Relaxed point defects in In4PSbAs2 (P-42m)

Each is one defect in a periodic cell, named by the atoms that it adds and removes. Nearby atoms may have rearranged, and its site needn't be the most stable one. Unless it was free, the lattice is the bulk crystal's, which may come from another functional.

Sb in place of one As atom (As11In24P6Sb7, charge -4), relaxed in r2SCAN:
48
Lattice="-6.1745 -6.1745 6.1671 -6.1745 6.1745 6.1671 -6.1745 0 -12.3341" pbc="T T T"
In -7.773 1.39 -7.78
Sb -9.183 -3.104 -6.23
P -6.184 0.088 -6.145
Sb -9.07 3.121 -6.074
In -11.022 -4.592 -4.766
In -10.899 1.48 -4.709
In -13.829 -1.48 -4.606
In -7.578 -1.459 -4.588
In -13.576 4.59 -4.624
Sb -10.341 5.24 -3.906
As -3.198 0.012 -3.259
As -12.401 -3.082 -3.077
As -9.293 -0.03 -3.134
As -6.291 -3.128 -2.96
As -12.283 2.936 -2.989
As -6.282 3.166 -3.017
In -4.732 -1.446 -1.639
In -13.789 1.292 -1.64
In -7.702 1.444 -1.573
In -10.883 -1.465 -1.548
In -10.168 5.59 -1.173
Sb -9.171 -3.125 -0.104
P -6.173 0.013 -0.019
Sb -9.336 3.107 -0.037
P -12.344 -0.032 0.058
In -10.998 -4.495 1.534
In -7.7 -1.431 1.502
In -4.664 1.433 1.538
In -10.965 1.542 1.591
In -7.623 4.587 1.587
In -13.69 -0.743 2.185
As -3.047 -0.139 2.945
As -6.205 -3.062 3.012
As -9.333 -0.02 3.067
As -6.162 2.958 3.116
In -7.734 -4.761 4.39
In -4.674 -1.517 4.552
In -13.897 0.958 4.584
In -7.694 1.38 4.598
In -10.91 -1.49 4.674
In -4.69 4.548 4.679
P -6.279 -6.143 5.937
Sb -9.213 -3.142 6.115
P -6.175 -0.074 6.111
Sb -9.226 3.122 6.134
P -12.263 -0.055 6.344
In -10.811 1.498 7.759
As -9.336 -0.109 9.264

Sb in place of one As atom (As11In24P6Sb7, charge -3, atomic moments summing to 0.5 μB), relaxed in r2SCAN:
48
Lattice="-6.1745 -6.1745 6.1671 -6.1745 6.1745 6.1671 -6.1745 0 -12.3341" pbc="T T T"
In -7.733 1.411 -7.785
Sb -9.205 -3.102 -6.216
P -6.209 0.091 -6.108
Sb -9.091 3.113 -6.092
In -11.043 -4.595 -4.77
In -10.912 1.504 -4.669
In -13.832 -1.47 -4.594
In -7.605 -1.479 -4.575
In -13.645 4.597 -4.626
Sb -10.325 5.217 -3.947
As -3.187 0.001 -3.228
As -12.388 -3.068 -3.069
As -9.296 -0.021 -3.116
As -6.272 -3.133 -2.978
As -12.283 3.011 -2.964
In -4.723 -1.463 -1.613
In -13.792 1.339 -1.624
In -7.698 1.452 -1.576
In -10.855 -1.486 -1.522
In -10.27 5.498 -1.209
Sb -9.15 -3.19 -0.132
P -12.31 -0.003 0.044
P -6.19 0.003 -0.022
Sb -9.283 3.128 -0.018
In -10.962 -4.513 1.545
In -7.695 -1.48 1.497
In -4.686 1.437 1.536
In -10.93 1.57 1.578
In -7.591 4.628 1.597
In -13.7 -0.954 2.033
As -6.197 -3.058 3.042
As -3.06 -0.104 2.972
As -9.324 -0.026 3.043
As -6.162 2.981 3.116
As -12.392 -3.024 3.177
In -7.742 -4.741 4.413
In -13.892 0.945 4.436
In -4.68 -1.49 4.576
In -7.69 1.38 4.582
In -10.883 -1.455 4.702
In -4.7 4.582 4.674
P -6.304 -6.143 5.961
Sb -9.217 -3.13 6.138
P -6.181 -0.049 6.134
Sb -9.241 3.09 6.137
P -12.285 -0.011 6.313
In -10.83 1.493 7.775
As -9.323 -0.087 9.278

Sb in place of one P atom (As12In24P5Sb7, charge -2), loosely relaxed in r2SCAN:
48
Lattice="-6.1745 -6.1745 6.1671 -6.1745 6.1745 6.1671 -6.1745 0 -12.3341" pbc="T T T"
In -7.795 -1.632 -10.625
In -7.641 1.417 -7.743
Sb -9.238 -3.049 -6.162
P -6.161 0.007 -6.207
Sb -9.256 3.026 -6.177
In -4.746 1.511 -4.664
In -13.796 -1.448 -4.645
In -7.616 -1.437 -4.6
In -10.923 1.443 -4.578
In -10.796 -4.612 -4.498
As -3.156 0.013 -3.17
As -12.387 -3.06 -3.068
As -9.276 -0.002 -3.091
As -12.356 3.053 -3.028
In -4.737 -1.456 -1.616
In -10.933 -1.435 -1.574
In -7.651 1.47 -1.587
In -10.895 4.692 -1.551
In -13.833 1.423 -1.534
Sb -9.271 -3.059 -0.056
P -12.38 -0.026 0.027
P -6.171 0.004 -0.046
Sb -9.308 3.027 0.005
In -7.64 -1.465 1.522
In -4.699 1.42 1.534
In -13.857 -1.486 1.566
In -10.909 1.396 1.627
In -7.691 4.668 1.553
As -6.151 -3.072 2.989
As -6.189 3.025 3.016
As -12.368 -3.076 3.062
As -15.418 -0.021 3.111
As -9.233 -0.044 3.095
As -3.139 -0.021 3.125
As -12.372 3.06 3.074
In -7.759 -4.595 4.428
In -10.913 -1.488 4.589
In -4.754 -1.502 4.611
In -13.822 1.439 4.607
In -7.635 1.456 4.604
P -12.418 -0.076 6.115
P -6.163 0.004 6.13
Sb -9.332 3.054 6.111
Sb -6.208 6.134 6.144
Sb -9.282 -3.072 6.152
In -10.939 1.39 7.666
As -9.237 0.006 9.188
In -10.769 -1.606 10.611

Sb in place of one P atom (As12In24P5Sb7, charge -4), loosely relaxed in r2SCAN:
48
Lattice="-6.1745 -6.1745 6.1671 -6.1745 6.1745 6.1671 -6.1745 0 -12.3341" pbc="T T T"
As -9.225 -0.116 -9.2
In -7.664 1.55 -7.828
In -10.802 -1.496 -7.613
P -6.245 0.016 -6.292
P -12.326 -0.006 -6.116
Sb -9.222 3.064 -6.078
Sb -9.499 -3.276 -5.892
In -11.485 -5.351 -4.903
In -7.658 -1.518 -4.709
In -4.976 1.589 -4.734
In -13.758 -1.455 -4.539
In -10.887 1.439 -4.51
In -13.52 4.812 -4.479
As -3.395 0.188 -3.256
As -12.255 -3.131 -3.177
As -9.219 -0.027 -3.053
As -15.313 0.07 -3.066
As -12.276 3.006 -2.89
In -10.934 -1.465 -1.576
In -4.634 -1.509 -1.627
In -7.71 1.548 -1.511
In -10.724 4.701 -1.492
In -13.851 1.55 -1.359
P -6.199 -0.066 -0.146
Sb -9.29 -3.071 -0.008
P -12.344 -0.006 0.077
Sb -9.091 3.221 0.243
In -7.667 -1.391 1.517
In -4.622 1.151 1.451
In -10.835 1.486 1.558
In -13.904 -1.346 1.672
In -7.403 4.916 2.042
As -5.988 2.757 2.943
As -6.093 -2.924 2.977
As -12.444 -2.998 3.118
As -9.259 0.001 3.141
As -15.539 0.155 3.065
As -12.352 3.073 3.057
In -7.858 -4.36 4.256
In -13.807 1.444 4.6
In -7.581 1.486 4.636
In -10.925 -1.442 4.66
Sb -6.942 5.495 4.925
Sb -9.294 -3.067 6.236
P -12.389 -0.006 6.234
Sb -9.188 3.123 6.27
In -10.864 1.433 7.721
In -10.632 -1.674 10.527

Sb in place of one P atom (As12In24P5Sb7, charge -3, atomic moments summing to 0.5 μB), loosely relaxed in r2SCAN:
48
Lattice="-6.1745 -6.1745 6.1671 -6.1745 6.1745 6.1671 -6.1745 0 -12.3341" pbc="T T T"
As -9.209 -0.069 -9.239
In -7.642 1.543 -7.805
In -10.786 -1.499 -7.666
P -6.269 -0.029 -6.259
P -12.306 -0.006 -6.165
Sb -9.201 3.075 -6.087
Sb -9.491 -3.28 -5.952
In -11.44 -5.256 -4.759
In -4.959 1.546 -4.726
In -7.697 -1.546 -4.649
In -13.735 -1.442 -4.567
In -10.881 1.446 -4.561
In -13.579 4.783 -4.518
As -3.35 0.183 -3.222
As -12.264 -3.083 -3.129
As -9.238 -0.006 -3.059
As -15.311 0.076 -3.111
As -12.263 3.041 -2.954
In -4.638 -1.504 -1.619
In -10.928 -1.432 -1.555
In -7.692 1.546 -1.534
In -10.742 4.716 -1.497
In -13.847 1.562 -1.423
P -6.207 -0.066 -0.142
Sb -9.31 -3.066 0.007
P -12.36 0.024 0.06
Sb -9.148 3.173 0.203
In -4.638 1.195 1.421
In -7.68 -1.396 1.525
In -10.868 1.479 1.579
In -13.891 -1.337 1.67
In -7.527 4.801 1.988
As -5.987 2.798 2.949
As -6.097 -2.941 2.964
As -12.426 -3.006 3.103
As -9.269 0.008 3.138
As -15.492 0.153 3.118
As -12.358 3.066 3.094
In -7.814 -4.385 4.3
In -7.589 1.492 4.62
In -10.919 -1.454 4.664
In -13.798 1.448 4.674
Sb -6.874 5.493 5.034
Sb -9.272 -3.06 6.227
Sb -9.219 3.093 6.25
P -12.403 -0.057 6.272
In -10.883 1.422 7.698
In -10.593 -1.67 10.513

As in place of one In atom (As13In23P6Sb6, charge -2), loosely relaxed in r2SCAN:
48
Lattice="-6.1745 -6.1745 6.1671 -6.1745 6.1745 6.1671 -6.1745 0 -12.3341" pbc="T T T"
In -7.617 -1.412 -10.823
As -9.231 0.006 -9.226
In -7.507 1.58 -7.855
P -6.282 -0.028 -6.161
Sb -9.174 3.137 -6.192
Sb -9.408 -3.232 -6.103
P -12.328 0.026 -6.136
As -10.747 -5.345 -5.098
In -4.797 1.49 -4.653
In -10.805 1.513 -4.619
In -7.765 -1.517 -4.536
In -13.619 -1.526 -4.45
As -11.989 -3.324 -3.35
As -3.163 0.017 -3.157
As -15.333 0.001 -3.055
As -6.212 3.116 -3.072
As -12.288 3.176 -3.106
As -6.212 -3.073 -3.006
As -9.314 -0.001 -3.012
In -11.162 -1.45 -1.614
In -4.715 -1.446 -1.57
In -7.659 1.482 -1.562
In -13.779 1.569 -1.539
In -10.828 4.819 -1.543
Sb -9.361 -3 -0.022
P -6.198 -0.006 -0.008
Sb -9.282 3.099 0.02
P -12.381 0.104 0.1
In -4.69 1.418 1.531
In -7.691 -1.464 1.561
In -10.892 1.519 1.642
In -7.641 4.676 1.607
In -13.905 -1.321 1.67
As -6.18 -3.05 3.073
As -9.275 0.004 3.133
As -6.163 3.003 3.055
As -15.367 0.182 3.24
In -7.777 -4.635 4.496
In -4.705 -1.461 4.643
In -7.64 1.461 4.64
In -10.886 -1.497 4.651
In -13.759 1.485 4.82
P -6.322 6.095 5.835
Sb -9.214 -3.038 6.248
Sb -9.27 3.104 6.176
P -12.279 -0.016 6.301
In -10.811 1.464 7.816
In -10.844 -1.509 10.69

As in place of one In atom (As13In23P6Sb6, charge -4), loosely relaxed in r2SCAN:
48
Lattice="-6.1745 -6.1745 6.1671 -6.1745 6.1745 6.1671 -6.1745 0 -12.3341" pbc="T T T"
In -7.512 -1.39 -10.348
As -9.371 0.021 -9.068
In -7.664 1.658 -7.783
In -10.781 -1.533 -7.479
P -6.278 0.035 -6.228
P -12.334 0.037 -6.088
Sb -9.321 3.231 -6.133
Sb -9.611 -3.378 -5.714
As -11.907 -5.865 -4.98
In -4.798 1.541 -4.751
In -7.742 -1.54 -4.694
In -13.674 -1.499 -4.47
In -10.884 1.545 -4.522
As -12.133 -3.271 -3.261
As -3.164 0.087 -3.281
As -9.252 0.004 -3.072
As -15.273 0.083 -3.07
As -6.166 -3.039 -3.034
As -12.347 2.969 -2.787
In -11.075 -1.441 -1.623
In -4.589 -1.441 -1.618
In -7.643 1.507 -1.602
In -10.81 4.829 -1.594
In -13.911 1.537 -1.223
Sb -9.261 -2.982 -0.058
P -6.139 0.007 -0.105
Sb -9.258 3.115 0.015
P -12.35 0.005 0.178
In -7.61 -1.392 1.526
In -4.632 1.363 1.476
In -10.872 1.51 1.645
In -7.59 4.717 1.568
In -13.927 -1.342 1.747
As -6.09 2.985 2.945
As -6.043 -2.914 3.009
As -12.337 -3.035 3.087
As -9.201 0.046 3.149
As -15.52 0.266 3.069
In -7.631 -4.567 4.259
In -10.806 -1.491 4.665
In -13.784 1.418 4.659
In -7.556 1.544 4.653
P -6.689 5.775 5.356
Sb -9.113 -3.119 6.175
P -12.235 0.029 6.243
Sb -9.068 3.275 6.255
In -10.719 1.553 7.718
In -10.833 -1.426 10.533

As in place of one In atom (As13In23P6Sb6, charge -1, atomic moments summing to 0.5 μB), loosely relaxed in r2SCAN:
48
Lattice="-6.1745 -6.1745 6.1671 -6.1745 6.1745 6.1671 -6.1745 0 -12.3341" pbc="T T T"
In -7.618 -1.426 -10.811
As -9.232 0.002 -9.227
In -7.572 1.562 -7.795
P -12.334 0.02 -6.151
P -6.266 -0.034 -6.173
Sb -9.222 3.125 -6.162
Sb -9.415 -3.221 -6.086
As -10.967 -5.05 -4.86
In -4.773 1.459 -4.651
In -7.735 -1.522 -4.555
In -10.864 1.51 -4.594
In -13.716 -1.494 -4.537
As -12.145 -3.106 -3.155
As -3.135 -0.007 -3.16
As -15.368 0.001 -3.079
As -12.343 3.141 -3.067
As -6.195 -3.077 -3.03
As -9.288 0.016 -3.048
In -4.704 -1.45 -1.575
In -7.641 1.482 -1.572
In -10.841 4.783 -1.562
In -10.976 -1.4 -1.516
In -13.814 1.504 -1.522
Sb -9.299 -3.069 -0.009
P -6.186 -0.007 -0.014
Sb -9.269 3.094 -0.003
P -12.362 0.078 0.093
In -4.69 1.422 1.538
In -7.667 -1.469 1.555
In -13.846 -1.399 1.648
In -10.872 1.519 1.627
In -7.628 4.687 1.566
As -6.164 3.026 3.044
As -12.345 -3.076 3.09
As -6.169 -3.061 3.067
As -9.256 0.004 3.109
As -15.387 0.116 3.151
In -7.72 -4.682 4.494
In -10.855 -1.491 4.633
In -4.705 -1.47 4.632
In -7.632 1.467 4.618
In -13.758 1.446 4.72
P -6.251 6.107 5.906
Sb -9.213 -3.087 6.204
Sb -9.254 3.107 6.16
P -12.274 -0.014 6.251
In -10.824 1.48 7.779
In -10.845 -1.524 10.677

As in place of one In atom (As13In23P6Sb6, charge -3, atomic moments summing to 0.5 μB), loosely relaxed in r2SCAN:
48
Lattice="-6.1745 -6.1745 6.1671 -6.1745 6.1745 6.1671 -6.1745 0 -12.3341" pbc="T T T"
In -7.534 -1.415 -10.342
As -9.347 0.052 -9.076
In -7.647 1.668 -7.749
In -10.758 -1.529 -7.492
P -6.266 0.03 -6.219
P -12.335 0.026 -6.109
Sb -9.323 3.207 -6.107
Sb -9.604 -3.373 -5.725
As -11.95 -5.778 -4.962
In -7.738 -1.546 -4.708
In -4.789 1.516 -4.723
In -13.704 -1.482 -4.488
In -10.903 1.515 -4.528
As -12.159 -3.158 -3.17
As -3.15 0.068 -3.247
As -6.166 -3.042 -3.056
As -9.246 -0.001 -3.081
As -15.312 0.092 -3.087
As -12.333 2.972 -2.803
In -4.6 -1.454 -1.601
In -10.977 -1.424 -1.568
In -7.64 1.5 -1.596
In -10.803 4.827 -1.584
In -13.933 1.545 -1.257
P -6.143 0.004 -0.09
Sb -9.243 -3.018 -0.029
Sb -9.259 3.109 0.008
P -12.358 0 0.134
In -7.609 -1.392 1.546
In -4.629 1.385 1.473
In -10.875 1.5 1.619
In -7.598 4.716 1.56
In -13.901 -1.362 1.733
As -6.031 -2.917 3.01
As -15.521 0.239 3.039
As -6.095 3.004 2.954
As -12.331 -3.051 3.088
As -9.21 0.052 3.14
In -7.613 -4.57 4.268
In -13.793 1.434 4.617
In -7.561 1.545 4.648
In -10.812 -1.484 4.651
P -6.688 5.749 5.39
Sb -9.114 -3.111 6.159
P -12.265 0.026 6.208
Sb -9.08 3.26 6.258
In -10.752 1.545 7.69
In -10.809 -1.455 10.545

As in place of one P atom (As13In24P5Sb6, charge -2), loosely relaxed in r2SCAN:
48
Lattice="-6.1745 -6.1745 6.1671 -6.1745 6.1745 6.1671 -6.1745 0 -12.3341" pbc="T T T"
In -7.621 -1.497 -10.68
As -9.231 0.026 -9.23
In -7.606 1.599 -7.785
In -10.771 -1.493 -7.667
P -12.328 0.003 -6.176
P -6.229 0.007 -6.242
Sb -9.231 3.115 -6.116
Sb -9.451 -3.244 -5.964
In -11.409 -5.201 -4.773
In -7.677 -1.511 -4.656
In -4.785 1.481 -4.703
In -10.89 1.477 -4.601
In -13.759 -1.434 -4.539
As -3.166 0.073 -3.181
As -6.16 -3.07 -3.082
As -12.234 -3.038 -3.117
As -9.247 0.013 -3.098
As -15.374 0.066 -3.074
As -12.294 3.098 -3.01
In -4.637 -1.481 -1.603
In -7.637 1.493 -1.588
In -10.773 4.789 -1.576
In -10.913 -1.393 -1.55
In -13.854 1.581 -1.455
P -6.18 -0.043 -0.079
Sb -9.269 -3.061 -0.03
P -12.359 0.044 0.047
Sb -9.256 3.081 0.017
In -4.702 1.364 1.477
In -7.65 -1.458 1.553
In -10.882 1.476 1.589
In -13.839 -1.386 1.653
In -7.656 4.658 1.655
As -6.098 2.976 3.012
As -12.338 -3.065 3.072
As -6.125 -3.023 3.063
As -9.25 0.007 3.103
As -15.427 0.151 3.074
In -7.685 -4.605 4.489
In -10.859 -1.482 4.632
In -13.764 1.456 4.64
In -7.623 1.498 4.618
As -6.919 5.402 5.368
Sb -9.226 -3.072 6.215
P -12.371 -0.073 6.223
Sb -9.302 3.038 6.218
In -10.921 1.411 7.735
In -10.759 -1.53 10.66

As in place of one P atom (As13In24P5Sb6, charge -4), loosely relaxed in r2SCAN:
48
Lattice="-6.1745 -6.1745 6.1671 -6.1745 6.1745 6.1671 -6.1745 0 -12.3341" pbc="T T T"
In -7.293 -1.131 -10.809
As -9.247 -0.104 -9.258
In -7.691 1.548 -7.872
In -10.817 -1.454 -7.632
P -6.272 0.005 -6.291
P -12.372 -0.012 -6.119
Sb -9.27 3.081 -6.143
Sb -9.432 -3.215 -5.954
In -11.163 -5.466 -5.005
In -4.939 1.537 -4.755
In -7.669 -1.49 -4.658
In -13.778 -1.499 -4.528
In -10.907 1.458 -4.545
As -3.359 0.143 -3.253
As -12.222 -3.199 -3.229
As -9.242 0.001 -3.057
As -15.329 0.08 -3.073
As -12.32 3.094 -3.016
As -6.225 3.117 -3.046
In -10.954 -1.485 -1.621
In -4.635 -1.519 -1.604
In -7.697 1.517 -1.502
In -13.828 1.592 -1.454
In -10.769 4.679 -1.516
In -16.918 -1.188 -1.417
P -6.215 -0.091 -0.1
Sb -9.301 -3.064 -0.012
P -12.382 -0.024 0.026
Sb -9.146 3.171 0.209
In -4.728 1.235 1.519
In -10.874 1.441 1.549
In -7.673 -1.443 1.569
In -13.885 -1.44 1.651
In -7.477 4.791 2.015
As -6.106 -2.991 3.029
As -9.277 -0.007 3.149
As -15.443 0.082 3.123
As -5.916 2.91 3.102
As -12.356 3.057 3.08
In -7.796 -4.51 4.338
In -7.592 1.516 4.612
In -10.898 -1.485 4.693
In -13.788 1.436 4.667
As -7.106 5.419 4.847
Sb -9.277 -3.134 6.239
P -12.371 -0.038 6.289
Sb -9.142 3.177 6.271
In -10.819 1.477 7.694

As in place of one P atom (As13In24P5Sb6, charge -3, atomic moments summing to 0.5 μB), loosely relaxed in r2SCAN:
48
Lattice="-6.1745 -6.1745 6.1671 -6.1745 6.1745 6.1671 -6.1745 0 -12.3341" pbc="T T T"
In -7.331 -1.185 -10.709
As -9.255 -0.01 -9.246
In -7.677 1.58 -7.792
In -10.797 -1.483 -7.675
P -6.26 -0.003 -6.265
P -12.337 -0.006 -6.161
Sb -9.274 3.119 -6.111
Sb -9.477 -3.261 -5.968
In -11.357 -5.225 -4.703
In -7.686 -1.536 -4.675
In -4.845 1.475 -4.726
In -10.902 1.453 -4.563
In -13.772 -1.443 -4.545
As -3.235 0.098 -3.194
As -12.272 -3.066 -3.107
As -9.235 -0.01 -3.086
As -15.367 0.066 -3.076
As -12.325 3.078 -3.017
In -4.61 -1.532 -1.585
In -10.916 -1.417 -1.558
In -7.648 1.49 -1.568
In -10.798 4.727 -1.563
In -13.852 1.566 -1.453
P -6.185 -0.072 -0.102
Sb -9.282 -3.068 -0.011
P -12.366 0.02 0.048
Sb -9.221 3.102 0.069
In -4.714 1.317 1.473
In -7.655 -1.443 1.552
In -10.876 1.461 1.583
In -13.854 -1.407 1.652
In -7.62 4.705 1.757
As -6.107 -3.006 3.019
As -6.067 2.941 3.009
As -12.358 -3.072 3.08
As -9.253 0.005 3.125
As -15.426 0.109 3.112
As -12.34 3.084 3.084
In -7.683 -4.568 4.417
In -10.87 -1.493 4.644
In -7.629 1.518 4.642
In -13.769 1.453 4.651
As -6.993 5.401 5.143
Sb -9.231 -3.103 6.209
P -12.365 -0.064 6.236
Sb -9.179 3.142 6.31
In -10.865 1.44 7.689
In -10.777 -1.477 10.662

P in place of one In atom (As12In23P7Sb6, charge -2), loosely relaxed in r2SCAN:
48
Lattice="-6.1745 -6.1745 6.1671 -6.1745 6.1745 6.1671 -6.1745 0 -12.3341" pbc="T T T"
In -7.534 -1.405 -10.837
As -9.151 0.044 -9.257
In -7.509 1.592 -7.77
In -10.78 -1.456 -7.724
P -12.285 0.012 -6.169
P -6.306 -0.084 -6.143
Sb -9.167 3.111 -6.107
Sb -9.565 -3.301 -6.036
P -11.553 -4.656 -5.143
In -4.808 1.462 -4.663
In -10.864 1.508 -4.572
In -7.807 -1.595 -4.506
In -13.622 -1.536 -4.529
As -3.163 -0.03 -3.196
As -15.333 -0.024 -3.11
As -6.242 -3.105 -2.963
As -12.058 -3.014 -3.027
As -9.301 0.015 -2.998
As -12.363 3.125 -3.038
In -4.714 -1.457 -1.579
In -7.628 1.503 -1.571
In -10.829 4.846 -1.61
In -13.871 1.497 -1.477
In -10.966 -1.345 -1.351
Sb -9.249 -3.103 0.014
P -6.167 0.008 -0.014
Sb -9.276 3.125 -0.026
P -12.386 0.129 0.179
In -4.636 1.434 1.513
In -7.631 -1.48 1.562
In -7.605 4.681 1.552
In -10.871 1.585 1.66
In -13.92 -1.309 1.763
As -15.643 0.298 2.961
As -6.129 3.016 3.029
As -6.114 -3.056 3.069
As -12.34 -3.039 3.103
As -9.234 0.018 3.097
In -7.681 -4.737 4.435
In -7.598 1.459 4.619
In -10.8 -1.499 4.651
In -13.86 1.271 4.652
Sb -9.12 -3.11 6.183
P -12.248 -0.02 6.238
Sb -9.212 3.13 6.151
In -10.783 1.485 7.764
In -10.755 -1.588 10.664
P -12.327 -0.058 12.007

P in place of one In atom (As12In23P7Sb6, charge -4), loosely relaxed in r2SCAN:
48
Lattice="-6.1745 -6.1745 6.1671 -6.1745 6.1745 6.1671 -6.1745 0 -12.3341" pbc="T T T"
In -7.548 -1.44 -10.344
As -9.339 0.06 -9.075
In -7.58 1.645 -7.768
In -10.775 -1.501 -7.515
P -6.217 0.036 -6.197
P -12.32 0.045 -6.103
Sb -9.199 3.177 -6.084
Sb -9.571 -3.31 -5.754
P -12.116 -5.753 -4.77
In -7.699 -1.512 -4.668
In -13.661 -1.471 -4.461
In -10.851 1.524 -4.541
As -3.094 0.088 -3.225
As -12.093 -3.103 -3.135
As -15.29 0.071 -3.061
As -6.169 -3.012 -3.022
As -9.235 0.015 -3.045
As -12.347 2.929 -2.829
In -10.851 4.823 -1.668
In -4.594 -1.426 -1.604
In -7.599 1.535 -1.614
In -10.967 -1.402 -1.479
In -13.921 1.535 -1.252
Sb -9.133 -3.102 -0.156
P -6.127 0.034 -0.082
Sb -9.221 3.184 -0.045
P -12.329 0.069 0.193
In -10.887 -4.599 1.43
In -7.616 -1.432 1.492
In -4.621 1.418 1.494
In -7.546 4.763 1.542
In -10.842 1.605 1.63
In -13.93 -1.234 1.808
As -16.024 0.25 2.618
As -6.045 -2.924 3.022
As -6.086 3.039 2.981
As -12.299 -2.996 3.084
As -9.189 0.058 3.105
In -7.543 -4.629 4.348
In -13.866 1.156 4.314
In -7.557 1.543 4.641
In -10.776 -1.456 4.685
P -6.459 5.818 5.573
Sb -9.067 -3.11 6.179
P -12.233 0.066 6.214
Sb -9.096 3.246 6.255
In -10.748 1.531 7.734
In -10.728 -1.507 10.606

P in place of one In atom (As12In23P7Sb6, charge -1, atomic moments summing to 0.5 μB), loosely relaxed in r2SCAN:
48
Lattice="-6.1745 -6.1745 6.1671 -6.1745 6.1745 6.1671 -6.1745 0 -12.3341" pbc="T T T"
In -7.566 -1.403 -10.806
As -9.194 0.012 -9.218
In -7.536 1.579 -7.775
P -12.315 0.021 -6.16
P -6.292 -0.064 -6.147
Sb -9.203 3.121 -6.142
Sb -9.512 -3.295 -6.042
P -11.199 -4.937 -4.952
In -10.865 1.509 -4.585
In -4.789 1.462 -4.643
In -7.785 -1.562 -4.517
In -13.676 -1.51 -4.535
As -3.125 0 -3.155
As -12.102 -3.068 -3.106
As -15.348 -0.002 -3.108
As -6.21 -3.08 -3.004
As -9.301 0.022 -3.02
As -12.355 3.13 -3.047
In -4.71 -1.439 -1.575
In -7.64 1.504 -1.568
In -10.853 4.821 -1.591
In -13.848 1.498 -1.5
In -10.988 -1.366 -1.444
Sb -9.297 -3.082 -0.006
P -6.183 0.006 -0.014
Sb -9.27 3.136 -0.019
P -12.378 0.112 0.134
In -7.666 -1.47 1.545
In -4.661 1.416 1.537
In -10.865 1.564 1.634
In -7.61 4.704 1.557
In -13.891 -1.351 1.685
As -6.14 -3.052 3.044
As -15.529 0.22 3.035
As -6.147 3.03 3.03
As -12.356 -3.046 3.093
As -9.248 0.018 3.098
In -7.681 -4.677 4.478
In -10.836 -1.486 4.635
In -4.682 -1.476 4.628
In -7.613 1.469 4.609
In -13.814 1.391 4.674
Sb -9.214 3.142 6.145
Sb -9.181 -3.094 6.2
P -12.264 0 6.229
In -10.792 1.496 7.747
In -10.79 -1.552 10.649
P -12.312 -0.023 12.078

P in place of one In atom (As12In23P7Sb6, charge -3, atomic moments summing to 0.5 μB), loosely relaxed in r2SCAN:
48
Lattice="-6.1745 -6.1745 6.1671 -6.1745 6.1745 6.1671 -6.1745 0 -12.3341" pbc="T T T"
In -7.518 -1.473 -10.319
As -9.29 0.09 -9.077
In -7.589 1.706 -7.749
In -10.722 -1.489 -7.523
P -6.245 0.026 -6.227
P -12.314 0.032 -6.117
Sb -9.291 3.211 -6.091
Sb -9.6 -3.355 -5.76
P -12.167 -5.866 -5.106
In -7.728 -1.545 -4.716
In -4.772 1.503 -4.719
In -13.678 -1.467 -4.479
In -10.876 1.509 -4.536
As -3.136 0.071 -3.243
As -12.127 -3.096 -3.138
As -9.235 -0.006 -3.075
As -15.307 0.113 -3.087
As -6.167 -3.028 -3.04
As -12.268 2.963 -2.784
In -4.598 -1.437 -1.588
In -7.627 1.514 -1.61
In -10.744 4.84 -1.581
In -10.968 -1.397 -1.523
In -13.917 1.563 -1.268
P -6.128 0.036 -0.089
Sb -9.228 -3.01 -0.005
Sb -9.233 3.106 0.02
P -12.353 0.024 0.151
In -7.606 -1.348 1.534
In -4.591 1.401 1.471
In -10.875 1.527 1.637
In -7.581 4.716 1.569
In -13.877 -1.356 1.757
As -6.007 -2.863 2.984
As -15.504 0.26 3.027
As -6.068 3.009 2.957
As -12.297 -3.045 3.095
As -9.209 0.076 3.144
In -7.591 -4.529 4.229
In -13.801 1.43 4.621
In -7.546 1.552 4.65
In -10.787 -1.476 4.664
P -6.73 5.739 5.345
Sb -9.079 -3.1 6.162
P -12.262 0.035 6.211
Sb -9.07 3.262 6.249
In -10.753 1.561 7.697
In -10.773 -1.465 10.558
